Relaxed surfaces of TeBi2Se2 (R-3m)

Miller indices refer to the conventional cell with roughly a = 4.2 Å, c = 30.9 Å. A slab's termination, or an adsorbate's site, needn't be the most stable one. Unless it was free, the lattice is the bulk crystal's, which may come from another functional.

A (0001) slab (4 Bi, 4 Se and 2 Te atoms), relaxed in r2SCAN:
10
Lattice="4.2565 0 0 -2.1283 3.6862 0 0 0 31.9777" pbc="T T F"
Se 0 0 7.244
Bi 2.128 1.229 8.733
Te 0 2.457 10.853
Bi 0 0 12.967
Se 2.128 1.229 14.463
Se 0 2.457 17.515
Bi 0 0 19.011
Te 2.128 1.229 21.125
Bi 0 2.457 23.245
Se 0 0 24.733
